Relaxed structures: Fm-3m Rh(111) on I4/mcm Zr2Ni(110)

4 cells of Rh(111) on 1 of Zr2Ni(110), with [1-10] along [001]; the film is strained by −1.8% and −2.5% in the plane and +1.3% along its normal. The learned potential PET-MAD placed the film on the substrate, for up to three pairs of terminations. DFT then relaxed up to 6 Å on each side of the interface, with the rest of the substrate held and the rest of the film rigid, and the same atoms of each slab alone.

The interface (6 Ni, 24 Rh and 12 Zr atoms), relaxed in r2SCAN+rVV10:
42
Lattice="5.235 0 0 2.6175 4.5614 0 0 0 38.4" pbc="T T F"
Zr 5.233 2.284 6.6
Ni 1.305 0.001 7.239
Ni 3.921 0.004 7.24
Zr 2.616 2.281 8.075
Zr 5.23 0.789 9.491
Zr 5.229 3.772 9.495
Zr 2.617 2.283 11.022
Ni 1.309 0 11.817
Ni 3.926 0 11.817
Zr 5.235 2.281 12.601
Zr 2.624 0.782 14.098
Zr 2.616 3.78 14.1
Zr 5.238 2.27 15.595
Ni 3.933 4.54 16.392
Ni 6.544 4.538 16.392
Zr 2.623 2.25 17.279
Zr 5.239 0.747 18.611
Zr 5.238 3.751 18.667
Rh 2.625 2.251 19.807
Rh 6.56 4.533 20.833
Rh 5.243 2.233 20.853
Rh 3.922 4.532 20.851
Rh 1.326 1.488 23.028
Rh 3.899 1.488 23.016
Rh 2.612 3.728 23.013
Rh 5.233 3.759 23.109
Rh 5.235 0.715 25.225
Rh 3.927 2.995 25.249
Rh 2.623 0.719 25.26
Rh 6.55 2.997 25.257
Rh 2.623 2.235 27.462
Rh 5.241 2.235 27.462
Rh 3.932 4.516 27.462
Rh 6.55 4.516 27.462
Rh 1.31 1.465 29.65
Rh 3.928 1.465 29.65
Rh 2.619 3.746 29.65
Rh 5.236 3.746 29.65
Rh 2.62 0.705 31.825
Rh 5.237 0.705 31.825
Rh 3.928 2.986 31.825
Rh 6.546 2.986 31.825

The slab of I4/mcm Zr2Ni(110) alone (6 Ni and 12 Zr atoms), relaxed in r2SCAN+rVV10:
18
Lattice="5.235 0 0 2.6175 4.5614 0 0 0 25.6" pbc="T T F"
Zr 5.233 2.284 6.849
Ni 1.305 0.001 7.488
Ni 3.921 0.004 7.489
Zr 2.616 2.281 8.323
Zr 5.23 0.789 9.74
Zr 5.229 3.772 9.743
Zr 2.617 2.283 11.271
Ni 1.309 0 12.065
Ni 3.926 0 12.065
Zr 5.235 2.281 12.849
Zr 2.618 0.786 14.353
Zr 2.619 3.772 14.353
Zr 5.235 2.277 15.827
Ni 3.927 4.557 16.621
Ni 6.544 4.556 16.601
Zr 2.617 2.273 17.517
Zr 5.208 0.856 18.709
Zr 5.262 3.69 18.709

The strained slab of Fm-3m Rh(111) alone (24 Rh atoms), relaxed in r2SCAN+rVV10:
24
Lattice="5.235 0 0 2.6175 4.5614 0 0 0 24" pbc="T T F"
Rh 2.625 2.239 6.527
Rh 5.243 2.24 6.527
Rh 3.934 4.52 6.526
Rh 6.551 4.52 6.527
Rh 1.312 1.474 8.699
Rh 3.929 1.474 8.699
Rh 2.621 3.754 8.699
Rh 5.238 3.754 8.702
Rh 2.619 0.713 10.889
Rh 5.237 0.712 10.887
Rh 3.928 2.993 10.889
Rh 6.546 2.993 10.889
Rh 2.62 2.23 13.111
Rh 5.237 2.23 13.111
Rh 3.928 4.511 13.111
Rh 6.546 4.511 13.111
Rh 1.307 1.46 15.299
Rh 3.924 1.46 15.299
Rh 2.615 3.741 15.299
Rh 5.233 3.741 15.299
Rh 2.616 0.7 17.474
Rh 5.234 0.7 17.474
Rh 3.925 2.98 17.474
Rh 6.542 2.98 17.474

The interface (6 Ni, 24 Rh and 12 Zr atoms), relaxed in r2SCAN+rVV10:
42
Lattice="5.235 0 0 2.6175 4.5614 0 0 0 38.4" pbc="T T F"
Zr 5.233 0.874 6.846
Zr 5.235 3.708 6.867
Zr 2.616 2.288 8.017
Ni 1.307 0.007 8.962
Ni 3.927 0.006 8.963
Zr 5.233 2.284 9.737
Zr 2.614 0.785 11.243
Zr 2.616 3.777 11.243
Zr 5.235 2.281 12.759
Ni 1.309 0 13.543
Ni 3.926 0 13.543
Zr 2.617 2.297 14.335
Zr 5.231 3.839 15.823
Zr 5.238 0.793 15.857
Zr 2.621 2.248 17.367
Ni 1.237 0.051 18.302
Ni 4.009 0.056 18.306
Zr 5.243 2.428 18.598
Rh 2.615 0.987 20.228
Rh 5.229 0.882 20.594
Rh 3.886 3.255 20.575
Rh 6.574 3.255 20.582
Rh 1.318 0.18 22.786
Rh 3.907 0.179 22.794
Rh 2.611 2.436 22.761
Rh 5.225 2.453 22.777
Rh 1.304 1.689 24.979
Rh 3.924 1.691 24.977
Rh 2.615 3.968 24.977
Rh 5.231 3.966 24.985
Rh 2.617 0.93 27.197
Rh 5.234 0.93 27.197
Rh 3.926 3.211 27.197
Rh 6.543 3.211 27.197
Rh 1.304 0.161 29.385
Rh 3.921 0.161 29.385
Rh 2.613 2.441 29.385
Rh 5.23 2.441 29.385
Rh 1.305 1.681 31.56
Rh 3.922 1.681 31.56
Rh 2.613 3.962 31.56
Rh 5.231 3.962 31.56

The slab of I4/mcm Zr2Ni(110) alone (6 Ni and 12 Zr atoms), relaxed in r2SCAN+rVV10:
18
Lattice="5.235 0 0 2.6175 4.5614 0 0 0 25.6" pbc="T T F"
Zr 5.233 0.874 6.841
Zr 5.235 3.708 6.862
Zr 2.616 2.288 8.012
Ni 1.307 0.007 8.957
Ni 3.927 0.006 8.958
Zr 5.233 2.284 9.732
Zr 2.614 0.785 11.238
Zr 2.616 3.777 11.238
Zr 5.235 2.281 12.755
Ni 1.309 0 13.538
Ni 3.926 0 13.538
Zr 2.617 2.28 14.293
Zr 5.237 0.778 15.846
Zr 5.234 3.779 15.847
Zr 2.618 2.279 17.249
Ni 3.926 4.559 18.142
Ni 6.544 4.559 18.12
Zr 5.235 2.278 18.711
